Relaxed surfaces of MgS3Cs4 (P-1)

Miller indices refer to the conventional cell with roughly a = 8.9 Å, b = 9.6 Å, c = 9.8 Å, alpha = 118.8°, beta = 50.3°, gamma = 101.0°. A slab's termination, or an adsorbate's site, needn't be the most stable one. Unless it was free, the lattice is the bulk crystal's, which may come from another functional.

A (100) slab (16 Cs, 4 Mg and 12 S atoms), relaxed in r2SCAN+rVV10:
32
Lattice="9.6348 0 0 4.8392 8.4647 0 0 0 27.8368" pbc="T T F"
Cs 11.684 4.84 8.424
Cs 8.107 7.073 8.457
Cs 6.768 0.645 8.746
S 8.852 3.29 9.009
S 4.906 7.542 9.016
S 3.153 1.763 9.496
Cs 5.626 4.232 9.464
Mg 10.296 1.407 9.783
S 11.343 6.79 11.396
Mg 4.179 7.286 11.373
Cs 8.771 4.489 12.145
S 9.621 1.099 12.234
Cs 2.744 3.495 12.299
Cs 7.922 8.094 12.427
S 5.48 5.564 12.58
Cs 6.355 1.319 12.998
Cs 12.19 6.237 14.839
S 3.431 1.992 15.257
Cs 5.828 7.927 15.41
Cs 6.167 4.061 15.538
S 8.925 6.457 15.603
Cs 9.775 3.067 15.692
S 7.203 0.766 16.441
Mg 4.731 0.27 16.464
Mg 8.25 6.15 18.053
S 5.757 5.793 18.34
Cs 3.285 3.324 18.373
S 4.005 0.014 18.821
S 9.694 4.266 18.828
Cs 11.777 6.911 19.091
Cs 0.804 0.483 19.38
Cs 6.861 2.716 19.413

A (100) slab (16 Cs, 4 Mg and 12 S atoms), relaxed in r2SCAN+rVV10 with the first 16 atoms held:
32
Lattice="9.6348 0 0 4.8392 8.4647 0 0 0 28.2022" pbc="T T F"
Cs 8.117 7.102 11.725
Cs 6.519 0.48 12.247
S 8.932 3.021 12.241
Cs 11.7 5.046 12.308
S 4.838 7.439 12.482
Cs 5.681 4.101 12.779
S 3.117 1.702 13.062
Mg 10.286 1.257 13.308
Mg 4.188 7.207 14.895
S 11.357 6.763 15.14
Cs 8.793 4.364 15.424
S 9.636 1.026 15.72
Cs 2.774 3.418 15.894
S 5.542 5.444 15.962
Cs 7.955 7.985 15.955
Cs 6.357 1.363 16.477
Cs 4.781 5.145 7.882
S 7.43 7.484 8.479
Mg 9.786 8.064 8.531
S 5.698 1.863 8.941
Cs 8.531 4.24 8.924
S 11.305 6.281 9.128
Cs 8.844 0.241 9.385
Cs 2.468 2.248 9.73
Cs 12.006 6.217 18.472
Cs 5.63 8.223 18.817
S 3.169 2.184 19.074
Cs 5.943 4.225 19.278
S 8.776 6.602 19.262
Mg 4.688 0.401 19.671
S 7.044 0.981 19.724
Cs 9.693 3.32 20.32

A (1-11) slab (16 Cs, 4 Mg and 12 S atoms), relaxed in r2SCAN+rVV10 with the first 12 atoms held:
32
Lattice="7.8966 0 0 -1.5211 9.631 0 0 0 29.9018" pbc="T T F"
S 5.737 8.238 12.219
S 2.19 6.278 12.62
Cs 6.683 4.942 12.938
S 3.976 2.596 13.487
Cs 0.689 1.994 14.304
Cs 3.26 8.958 14.522
Cs -0.817 7.766 15.38
Cs 3.276 5.099 15.598
S -0.011 4.497 16.415
Cs 5.179 2.151 16.963
S 1.775 0.814 17.281
S 4.604 8.486 17.683
Cs 3.398 2.221 8.284
Cs 6.045 8.212 8.711
S 2.912 8.638 9.237
Cs 0.961 5.782 9.36
S 4.597 4.966 10.009
S 1.198 2.803 10.671
Cs 6.029 1.628 10.952
Mg 3.877 7.112 11.062
Cs 0.894 9.481 11.725
Mg 3.007 4.05 11.768
Mg 0.958 3.043 18.134
Cs 1.549 7.243 18.177
Mg -1.434 9.612 18.84
Cs 5.832 5.465 18.95
S 2.767 4.29 19.231
S 7.264 2.127 19.893
Cs 3.004 1.311 20.541
S -0.469 8.086 20.665
Cs 4.296 8.511 21.191
Cs 0.567 4.872 21.618

A (010) slab (16 Cs, 4 Mg and 12 S atoms), relaxed in r2SCAN+rVV10:
32
Lattice="7.8966 0 0 -2.9287 8.2552 0 0 0 33.7724" pbc="T T F"
Cs 2.596 6.238 8.863
Cs -0.795 3.386 9.094
S 3.957 3.757 10.1
Cs 3.885 0.521 11.108
S 0.712 1.43 11.257
S 0.478 5.478 11.386
Mg 1.999 3.539 11.641
Cs 4.765 6.442 12.309
Cs 6.099 3.032 12.943
Mg 1.079 5.775 13.837
S 2.776 3.926 13.988
S 2.035 8.048 14.239
Cs 1.59 0.759 14.466
S -0.771 5.326 15.407
Cs 4.059 6.406 16.295
Cs 5.808 2.297 16.552
Cs 1.685 3.646 17.221
Cs 0.504 7.792 17.477
S 0.367 0.617 18.365
Cs 5.902 5.184 19.307
S 2.528 6.149 19.533
S 4.716 2.016 19.784
Mg 6.413 0.167 19.936
Cs 1.393 2.91 20.83
Cs -0.202 7.755 21.464
Mg 5.493 2.403 22.131
S 7.014 0.465 22.387
S -1.116 4.513 22.515
Cs 3.607 5.421 22.665
S 3.535 2.185 23.672
Cs 0.391 2.557 24.679
Cs 1.968 7.96 24.91

A (010) slab (16 Cs, 4 Mg and 12 S atoms), relaxed in r2SCAN+rVV10 with the first 14 atoms held:
32
Lattice="7.8966 0 0 -2.9287 8.2552 0 0 0 32.5398" pbc="T T F"
Mg 1.039 5.783 13.215
S 2.778 3.977 13.31
S 2.05 8.052 13.623
Cs 1.692 0.805 13.746
S -0.769 5.29 14.819
Cs 4.081 6.43 15.704
Cs 5.784 2.305 15.962
Cs 1.708 3.638 16.578
Cs 0.483 7.768 16.836
S 0.364 0.652 17.721
Cs 5.8 5.138 18.794
S 2.513 6.145 18.917
S 4.714 1.965 19.23
Mg 6.453 0.159 19.325
Cs -0.565 3.306 8.379
Cs -1.938 6.868 8.639
S 4.19 4.014 9.497
Cs 4.311 0.464 10.305
S 1.001 1.413 10.489
S 0.392 5.479 10.787
Mg 2.174 3.676 10.886
Cs 4.705 6.387 11.987
Cs 6.25 3.021 12.288
Cs 1.242 2.921 20.252
Cs -0.141 7.81 20.553
Mg 5.318 2.266 21.653
S 7.1 0.463 21.753
S -1.406 4.529 22.051
Cs 3.181 5.479 22.234
S 3.302 1.929 23.042
Cs -1.395 7.329 23.901
Cs 0.161 2.636 24.161

A (100) slab (24 Cs, 6 Mg and 18 S atoms), relaxed in r2SCAN+rVV10 with the first 18 atoms held:
48
Lattice="9.6348 0 0 4.8392 8.4647 0 0 0 34.5415" pbc="T T F"
Cs 6.357 1.363 12.942
Cs 12.189 6.193 14.895
S 3.368 2.112 15.41
Cs 5.795 8.036 15.417
Cs 6.137 4.138 15.478
S 8.91 6.53 15.652
Cs 9.753 3.192 15.948
S 7.189 0.793 16.232
Mg 4.723 0.349 16.477
Mg 8.259 6.299 18.064
S 5.794 5.854 18.31
Cs 3.23 3.455 18.593
S 4.073 0.117 18.89
Cs 6.846 2.51 19.064
S 9.614 4.535 19.131
Cs 12.027 7.076 19.125
Cs 0.794 0.454 19.647
Cs 6.626 5.284 21.599
Cs 11.673 4.848 8.448
Cs 8.091 7.076 8.481
Cs 6.757 0.654 8.76
S 8.841 3.303 9.037
S 4.888 7.558 9.014
Cs 5.616 4.245 9.444
S 3.154 1.766 9.523
Mg 10.293 1.416 9.798
S 11.347 6.785 11.43
Mg 4.178 7.296 11.38
S 9.634 1.104 12.241
Cs 8.794 4.475 12.182
Cs 2.761 3.489 12.335
Cs 7.929 8.094 12.458
S 5.501 5.575 12.551
S 7.481 1.072 21.991
Cs 9.893 7.018 22.084
Cs 10.222 3.158 22.207
S 3.348 5.543 22.301
Cs 4.188 2.172 22.359
S 6.475 8.327 23.112
Mg 13.644 7.816 23.162
Mg 12.325 5.232 24.744
S 9.828 4.881 25.019
Cs 7.367 2.402 25.098
S 4.142 3.345 25.504
S 12.934 7.554 25.527
Cs 6.226 5.993 25.782
Cs 1.31 1.799 26.093
Cs 9.731 8.036 26.06
